Relaxed structures from a DFT study of Sn on Si's site at the 30° Shockley partial in Si (Fd-3m)

They can include metastable forms and reference structures, such as a clean host or a free molecule. Learned potentials proposed many of the starting structures, and made any amorphous part.

The defect in the perfect supercell (Si575Sn, charge -2), relaxed in r2SCAN:
576
Lattice="20.0042 -18.8602 0 20.0042 18.8602 0 0 0 15.3993" pbc="T T T"
Si 20.004 -16.503 0.001
Si 22.226 -15.719 0.001
Si 15.559 -13.357 0.001
Si 22.224 -13.361 0.001
Si 17.782 -12.573 0.001
Si 24.446 -12.578 0.001
Si 11.114 -10.215 0
Si 17.781 -10.216 0
Si 24.444 -10.22 0.002
Si 13.336 -9.43 0
Si 20.003 -9.431 0
Si 26.666 -9.435 0.002
Si 13.336 -7.073 0
Si 20 -7.074 0
Si 26.64 -7.075 0.016
Si 8.892 -6.287 0
Si 15.558 -6.288 0
Si 22.222 -6.288 0.001
Si 28.852 -6.289 0.021
Si 8.891 -3.929 0
Si 15.559 -3.93 0
Si 22.225 -3.93 0
Si 35.563 -3.928 0.003
Si 4.446 -3.144 0
Si 11.114 -3.144 0
Si 17.781 -3.146 0
Si 24.448 -3.144 0.001
Si 31.105 -3.102 0.022
Si 4.445 -0.787 0
Si 11.114 -0.787 0
Si 17.782 -0.789 0
Si 24.449 -0.786 0
Si 31.108 -0.754 0.017
Si 37.788 -0.784 0.001
Si 0.002 -0.001 0.001
Si 6.668 -0.002 0
Si 13.336 -0.002 0
Si 20.005 -0.002 0
Si 26.671 0.001 0.001
Si 33.341 0.007 0.002
Si 6.667 2.355 0.001
Si 13.336 2.355 0
Si 20.005 2.355 0
Si 26.672 2.359 0.001
Si 33.341 2.363 0.002
Si 8.891 3.139 0.001
Si 15.56 3.138 -0.001
Si 22.227 3.142 0
Si 28.893 3.148 0.001
Si 35.564 3.147 0.001
Si 8.889 5.496 0.001
Si 15.561 5.495 0
Si 22.228 5.499 0
Si 28.894 5.504 0
Si 11.113 6.284 0.001
Si 17.783 6.283 0.001
Si 24.45 6.286 0
Si 31.117 6.288 0
Si 11.112 8.642 0.003
Si 17.785 8.64 0.002
Si 24.451 8.644 0
Si 13.351 9.391 0.024
Si 20.007 9.428 0.001
Si 26.673 9.431 0
Si 20.009 11.786 0.001
Si 26.674 11.788 0
Si 15.6 12.57 0.025
Si 22.231 12.572 0
Si 22.228 14.93 0
Si 17.782 15.716 0.001
Si 13.421 11.727 0.14
Si 18.892 -15.718 1.926
Si 18.891 -13.36 1.926
Si 25.56 -13.361 1.925
Si 14.447 -12.572 1.926
Si 21.113 -12.576 1.926
Si 14.447 -10.215 1.926
Si 21.112 -10.218 1.926
Si 27.781 -10.219 1.926
Si 10.002 -9.43 1.925
Si 16.669 -9.43 1.925
Si 23.334 -9.433 1.926
Si 10.003 -7.072 1.925
Si 16.668 -7.073 1.925
Si 23.322 -7.075 1.931
Si 30.005 -7.078 1.925
Si 12.225 -6.287 1.924
Si 18.89 -6.289 1.925
Si 25.538 -6.287 1.936
Si 5.557 -3.929 1.925
Si 12.225 -3.93 1.925
Si 18.892 -3.932 1.925
Si 25.558 -3.929 1.927
Si 32.232 -3.928 1.925
Si 7.78 -3.145 1.925
Si 14.447 -3.145 1.925
Si 21.114 -3.145 1.925
Si 27.782 -3.143 1.925
Si 34.454 -3.141 1.928
Si 1.114 -0.786 1.926
Si 7.78 -0.787 1.925
Si 14.448 -0.788 1.924
Si 21.116 -0.788 1.925
Si 27.782 -0.784 1.927
Si 34.452 -0.783 1.926
Si 3.336 -0.001 1.926
Si 10.002 -0.003 1.925
Si 16.671 -0.004 1.924
Si 23.338 -0.001 1.925
Si 29.998 0.021 1.937
Si 36.675 0.001 1.926
Si 3.334 2.357 1.926
Si 10.002 2.354 1.926
Si 16.672 2.353 1.924
Si 23.339 2.357 1.925
Si 30.002 2.373 1.932
Si 36.674 2.358 1.926
Si 5.557 3.141 1.925
Si 12.225 3.139 1.925
Si 18.894 3.14 1.925
Si 25.561 3.144 1.925
Si 32.228 3.148 1.927
Si 12.226 5.496 1.926
Si 18.895 5.498 1.925
Si 25.561 5.501 1.925
Si 32.229 5.504 1.926
Si 7.778 6.284 1.925
Si 14.456 6.263 1.935
Si 21.117 6.285 1.925
Si 27.783 6.289 1.925
Si 14.46 8.613 1.942
Si 21.118 8.642 1.926
Si 27.784 8.646 1.925
Si 10 9.425 1.928
Si 16.676 9.425 1.929
Si 23.34 9.429 1.925
Si 16.703 11.785 1.942
Si 23.342 11.787 1.925
Si 18.917 12.572 1.936
Si 25.563 12.574 1.925
Si 18.896 14.931 1.927
Si 21.118 15.717 1.926
Si 32.231 -6.289 1.963
Si 13.335 -7.073 3.85
Si 8.893 -6.287 3.849
Si 15.556 -6.288 3.849
Si 28.893 -6.289 3.849
Si 8.891 -3.93 3.85
Si 15.558 -3.931 3.85
Si 28.895 -3.93 3.849
Si 11.114 -3.145 3.85
Si 17.781 -3.147 3.849
Si 31.117 -3.142 3.849
Si 11.114 -0.788 3.85
Si 17.783 -0.791 3.848
Si 13.336 -0.003 3.85
Si 20.004 -0.003 3.849
Si 20.006 2.355 3.849
Si 22.227 3.142 3.849
Si 22.229 5.499 3.849
Si 24.45 6.286 3.85
Si 24.452 8.644 3.85
Si 26.673 9.432 3.849
Si 26.675 11.789 3.849
Si 20.004 -16.503 3.85
Si 22.227 -15.718 3.85
Si 15.558 -13.359 3.85
Si 22.226 -13.361 3.85
Si 17.78 -12.575 3.85
Si 24.449 -12.575 3.85
Si 11.113 -10.215 3.85
Si 17.779 -10.217 3.85
Si 24.447 -10.218 3.85
Si 13.335 -9.43 3.85
Si 20.001 -9.432 3.851
Si 26.67 -9.432 3.85
Si 19.997 -7.075 3.852
Si 26.668 -7.074 3.85
Si 22.217 -6.288 3.854
Si 22.225 -3.93 3.851
Si 35.566 -3.93 3.852
Si 4.447 -3.143 3.85
Si 24.448 -3.143 3.851
Si 4.447 -0.786 3.85
Si 24.448 -0.786 3.851
Si 31.116 -0.783 3.851
Si 37.787 -0.786 3.85
Si 0.001 -0.001 3.85
Si 6.669 -0.001 3.85
Si 26.67 0 3.851
Si 33.34 0.001 3.851
Si 6.668 2.356 3.85
Si 13.337 2.354 3.85
Si 26.671 2.359 3.851
Si 33.34 2.359 3.851
Si 8.891 3.141 3.85
Si 15.563 3.131 3.853
Si 35.562 3.143 3.85
Si 28.891 3.152 3.855
Si 8.891 5.499 3.85
Si 15.566 5.485 3.857
Si 28.893 5.508 3.853
Si 11.114 6.283 3.85
Si 17.785 6.281 3.852
Si 31.117 6.289 3.851
Si 11.115 8.641 3.851
Si 17.787 8.639 3.852
Si 13.339 9.424 3.852
Si 20.01 9.427 3.852
Si 13.339 11.784 3.87
Si 20.021 11.785 3.858
Si 15.564 12.572 3.852
Si 22.239 12.573 3.854
Si 22.23 14.931 3.851
Si 17.784 15.716 3.851
Si 18.892 -15.718 5.775
Si 18.892 -13.36 5.775
Si 25.561 -13.361 5.775
Si 14.446 -12.574 5.775
Si 21.114 -12.575 5.775
Si 14.446 -10.216 5.775
Si 21.114 -10.218 5.775
Si 27.783 -10.217 5.775
Si 10.002 -9.429 5.775
Si 16.668 -9.431 5.775
Si 23.336 -9.432 5.775
Si 10.002 -7.072 5.775
Si 16.665 -7.074 5.775
Si 23.335 -7.074 5.775
Si 30.005 -7.074 5.775
Si 12.225 -6.287 5.775
Si 18.885 -6.288 5.775
Si 25.558 -6.288 5.775
Si 32.228 -6.287 5.775
Si 5.559 -3.929 5.775
Si 12.225 -3.93 5.775
Si 18.891 -3.931 5.775
Si 25.56 -3.93 5.775
Si 32.229 -3.929 5.775
Si 7.781 -3.144 5.775
Si 14.447 -3.146 5.775
Si 21.113 -3.144 5.775
Si 27.783 -3.144 5.775
Si 34.452 -3.144 5.775
Si 1.113 -0.786 5.775
Si 7.781 -0.787 5.775
Si 14.448 -0.789 5.775
Si 21.114 -0.787 5.775
Si 27.783 -0.786 5.775
Si 34.452 -0.785 5.775
Si 3.335 -0.001 5.775
Si 10.003 -0.002 5.775
Si 16.673 -0.01 5.774
Si 23.336 0 5.775
Si 30.005 0.002 5.775
Si 36.675 0 5.775
Si 16.675 2.345 5.775
Si 3.334 2.357 5.775
Si 10.003 2.356 5.775
Si 23.337 2.357 5.775
Si 30.005 2.36 5.775
Si 36.674 2.357 5.775
Si 5.557 3.142 5.775
Si 12.226 3.14 5.775
Si 18.895 3.138 5.775
Si 25.559 3.144 5.775
Si 32.228 3.145 5.775
Si 12.226 5.497 5.775
Si 18.898 5.496 5.775
Si 25.561 5.502 5.775
Si 32.228 5.502 5.775
Si 7.779 6.285 5.775
Si 14.45 6.279 5.775
Si 21.119 6.283 5.775
Si 27.781 6.293 5.775
Si 14.451 8.637 5.775
Si 21.121 8.64 5.775
Si 27.783 8.649 5.775
Si 10.002 9.428 5.775
Si 16.673 9.427 5.775
Si 23.343 9.429 5.775
Si 16.677 11.786 5.775
Si 23.351 11.786 5.775
Si 18.9 12.572 5.775
Si 25.569 12.574 5.775
Si 18.896 14.93 5.775
Si 21.118 15.716 5.775
Si 20.004 -16.503 7.7
Si 22.227 -15.718 7.7
Si 15.558 -13.359 7.7
Si 22.226 -13.361 7.7
Si 17.78 -12.574 7.699
Si 24.449 -12.575 7.7
Si 11.113 -10.215 7.7
Si 17.779 -10.217 7.699
Si 24.447 -10.218 7.699
Si 13.335 -9.43 7.7
Si 20.001 -9.432 7.699
Si 26.67 -9.432 7.699
Si 13.335 -7.073 7.7
Si 19.996 -7.075 7.697
Si 26.668 -7.074 7.7
Si 8.893 -6.287 7.701
Si 15.556 -6.288 7.7
Si 22.216 -6.288 7.695
Si 28.893 -6.289 7.701
Si 8.891 -3.93 7.7
Si 15.558 -3.93 7.7
Si 22.225 -3.93 7.699
Si 28.895 -3.93 7.701
Si 35.566 -3.93 7.699
Si 4.447 -3.143 7.7
Si 11.114 -3.145 7.7
Si 17.781 -3.147 7.7
Si 24.447 -3.143 7.699
Si 31.117 -3.142 7.701
Si 4.447 -0.786 7.7
Si 11.114 -0.788 7.7
Si 17.782 -0.79 7.701
Si 24.448 -0.786 7.699
Si 31.116 -0.783 7.7
Si 37.787 -0.786 7.7
Si 0.001 -0.001 7.7
Si 6.669 -0.001 7.7
Si 13.336 -0.003 7.7
Si 20.004 -0.003 7.7
Si 26.67 0 7.699
Si 33.34 0.001 7.699
Si 6.668 2.356 7.7
Si 13.337 2.354 7.699
Si 20.005 2.355 7.7
Si 26.671 2.359 7.699
Si 33.34 2.359 7.7
Si 8.891 3.141 7.7
Si 15.563 3.13 7.696
Si 22.227 3.142 7.7
Si 35.562 3.143 7.7
Si 28.891 3.152 7.696
Si 8.891 5.499 7.7
Si 15.566 5.484 7.692
Si 22.229 5.499 7.701
Si 28.893 5.508 7.698
Si 11.114 6.283 7.699
Si 17.785 6.281 7.698
Si 24.45 6.286 7.701
Si 31.117 6.289 7.699
Si 11.115 8.641 7.698
Si 17.787 8.639 7.698
Si 24.452 8.644 7.701
Si 13.339 9.424 7.698
Si 20.009 9.427 7.698
Si 26.673 9.432 7.701
Si 13.34 11.784 7.68
Si 20.021 11.785 7.693
Si 26.676 11.789 7.702
Si 15.564 12.572 7.698
Si 22.239 12.573 7.697
Si 22.23 14.931 7.7
Si 17.784 15.716 7.7
Si 18.893 -15.718 9.624
Si 18.891 -13.36 9.624
Si 25.56 -13.361 9.624
Si 14.447 -12.572 9.624
Si 21.113 -12.576 9.624
Si 14.447 -10.215 9.624
Si 21.112 -10.218 9.624
Si 27.781 -10.219 9.624
Si 10.002 -9.43 9.625
Si 16.669 -9.43 9.624
Si 23.333 -9.433 9.623
Si 10.003 -7.072 9.626
Si 16.668 -7.073 9.625
Si 23.321 -7.075 9.618
Si 30.005 -7.078 9.625
Si 12.225 -6.287 9.625
Si 18.89 -6.289 9.624
Si 25.537 -6.287 9.613
Si 32.231 -6.289 9.587
Si 5.557 -3.929 9.625
Si 12.225 -3.93 9.625
Si 18.892 -3.932 9.625
Si 25.558 -3.929 9.623
Si 32.232 -3.928 9.626
Si 7.78 -3.145 9.625
Si 14.447 -3.145 9.625
Si 21.114 -3.145 9.624
Si 27.782 -3.143 9.625
Si 34.454 -3.141 9.622
Si 1.113 -0.786 9.624
Si 7.78 -0.788 9.625
Si 14.448 -0.788 9.625
Si 21.116 -0.788 9.625
Si 27.782 -0.784 9.624
Si 34.452 -0.783 9.624
Si 3.336 -0.001 9.624
Si 10.002 -0.003 9.624
Si 16.671 -0.004 9.625
Si 23.338 -0.001 9.625
Si 29.998 0.021 9.614
Si 36.675 0.001 9.625
Si 3.334 2.357 9.624
Si 10.002 2.354 9.624
Si 16.672 2.353 9.625
Si 23.339 2.357 9.625
Si 30.002 2.373 9.619
Si 36.674 2.358 9.625
Si 5.557 3.141 9.624
Si 12.225 3.139 9.624
Si 18.894 3.14 9.625
Si 25.561 3.143 9.625
Si 32.228 3.148 9.623
Si 12.226 5.496 9.624
Si 18.895 5.498 9.625
Si 25.561 5.501 9.625
Si 32.229 5.504 9.624
Si 7.778 6.284 9.624
Si 14.456 6.262 9.614
Si 21.117 6.285 9.625
Si 27.783 6.289 9.625
Si 14.46 8.612 9.608
Si 21.118 8.642 9.625
Si 27.784 8.646 9.625
Si 10 9.425 9.622
Si 16.676 9.424 9.621
Si 23.34 9.429 9.625
Si 16.702 11.785 9.608
Si 23.342 11.787 9.625
Si 18.916 12.572 9.615
Si 25.563 12.574 9.626
Si 18.896 14.931 9.624
Si 21.118 15.717 9.625
Si 13.421 11.726 11.41
Si 20.004 -16.503 11.549
Si 22.226 -15.719 11.549
Si 15.559 -13.357 11.549
Si 22.224 -13.361 11.549
Si 17.782 -12.573 11.549
Si 24.446 -12.578 11.549
Si 11.114 -10.215 11.55
Si 17.781 -10.216 11.549
Si 24.444 -10.22 11.548
Si 13.336 -9.43 11.55
Si 20.003 -9.431 11.549
Si 26.666 -9.435 11.548
Si 13.336 -7.073 11.55
Si 20 -7.074 11.549
Si 26.639 -7.075 11.533
Si 15.558 -6.288 11.55
Si 22.221 -6.288 11.549
Si 28.851 -6.29 11.528
Si 8.891 -3.929 11.55
Si 15.559 -3.93 11.55
Si 22.225 -3.93 11.549
Si 35.562 -3.928 11.547
Si 4.446 -3.144 11.55
Si 11.114 -3.144 11.55
Si 17.781 -3.146 11.549
Si 24.448 -3.144 11.549
Si 31.105 -3.103 11.529
Si 4.446 -0.787 11.55
Si 11.114 -0.787 11.55
Si 17.782 -0.789 11.55
Si 24.449 -0.786 11.55
Si 31.108 -0.755 11.534
Si 37.788 -0.785 11.549
Si 0.001 -0.001 11.549
Si 6.668 -0.002 11.549
Si 13.336 -0.002 11.55
Si 20.005 -0.002 11.549
Si 26.671 0.001 11.549
Si 33.341 0.007 11.548
Si 6.667 2.355 11.549
Si 13.336 2.355 11.55
Si 20.005 2.355 11.55
Si 26.672 2.359 11.55
Si 33.341 2.363 11.549
Si 8.891 3.139 11.549
Si 22.227 3.142 11.55
Si 28.893 3.148 11.549
Si 35.564 3.147 11.549
Si 8.889 5.496 11.549
Si 15.561 5.495 11.549
Si 11.113 6.284 11.549
Si 17.783 6.283 11.549
Si 24.45 6.286 11.55
Si 31.117 6.288 11.55
Si 11.112 8.642 11.547
Si 17.785 8.64 11.548
Si 13.351 9.39 11.525
Si 20.007 9.428 11.549
Si 20.009 11.786 11.55
Si 15.599 12.57 11.526
Si 17.782 15.716 11.549
Si 8.892 -6.287 11.55
Si 28.892 -3.928 11.552
Si 15.56 3.138 11.55
Si 22.228 5.499 11.55
Si 28.894 5.505 11.55
Si 24.451 8.644 11.55
Si 26.673 9.431 11.55
Si 26.674 11.788 11.55
Si 22.231 12.572 11.55
Si 22.228 14.93 11.55
Si 18.899 -15.71 13.475
Si 18.895 -13.354 13.475
Si 25.549 -13.374 13.474
Si 14.447 -12.573 13.475
Si 21.117 -12.572 13.474
Si 14.447 -10.216 13.475
Si 21.115 -10.216 13.474
Si 27.761 -10.246 13.474
Si 10.002 -9.43 13.475
Si 16.669 -9.431 13.475
Si 23.337 -9.431 13.474
Si 10.003 -7.072 13.475
Si 16.668 -7.074 13.475
Si 23.332 -7.073 13.474
Si 29.839 -7.133 13.474
Si 12.225 -6.287 13.475
Si 18.89 -6.288 13.474
Si 25.553 -6.288 13.474
Sn 32.228 -6.287 13.475
Si 5.557 -3.929 13.475
Si 12.225 -3.93 13.475
Si 18.892 -3.931 13.474
Si 25.558 -3.93 13.475
Si 32.228 -3.753 13.475
Si 7.78 -3.144 13.475
Si 14.447 -3.145 13.474
Si 21.115 -3.145 13.474
Si 27.779 -3.141 13.475
Si 34.477 -3.103 13.475
Si 1.11 -0.789 13.475
Si 7.78 -0.787 13.475
Si 14.448 -0.788 13.474
Si 21.116 -0.787 13.474
Si 27.782 -0.783 13.475
Si 34.471 -0.755 13.475
Si 3.332 -0.005 13.475
Si 10.002 -0.002 13.474
Si 16.671 -0.004 13.474
Si 23.338 -0.001 13.475
Si 30.004 0.007 13.475
Si 36.69 0.02 13.475
Si 3.329 2.351 13.475
Si 10.002 2.356 13.474
Si 16.672 2.353 13.474
Si 23.339 2.357 13.475
Si 30.004 2.364 13.475
Si 36.682 2.372 13.475
Si 5.551 3.133 13.474
Si 12.225 3.141 13.474
Si 18.894 3.14 13.474
Si 25.561 3.144 13.475
Si 32.229 3.145 13.475
Si 12.225 5.499 13.474
Si 18.894 5.498 13.475
Si 25.561 5.501 13.475
Si 32.229 5.503 13.475
Si 7.765 6.264 13.474
Si 14.449 6.283 13.474
Si 21.117 6.285 13.475
Si 27.783 6.289 13.475
Si 14.452 8.641 13.475
Si 21.118 8.643 13.475
Si 27.784 8.646 13.475
Si 9.972 9.391 13.474
Si 16.675 9.425 13.475
Si 23.34 9.429 13.475
Si 16.673 11.782 13.475
Si 23.342 11.787 13.475
Si 18.895 12.571 13.475
Si 25.563 12.573 13.475
Si 18.892 14.929 13.475
Si 21.115 15.714 13.475
Si 28.892 -3.928 15.397
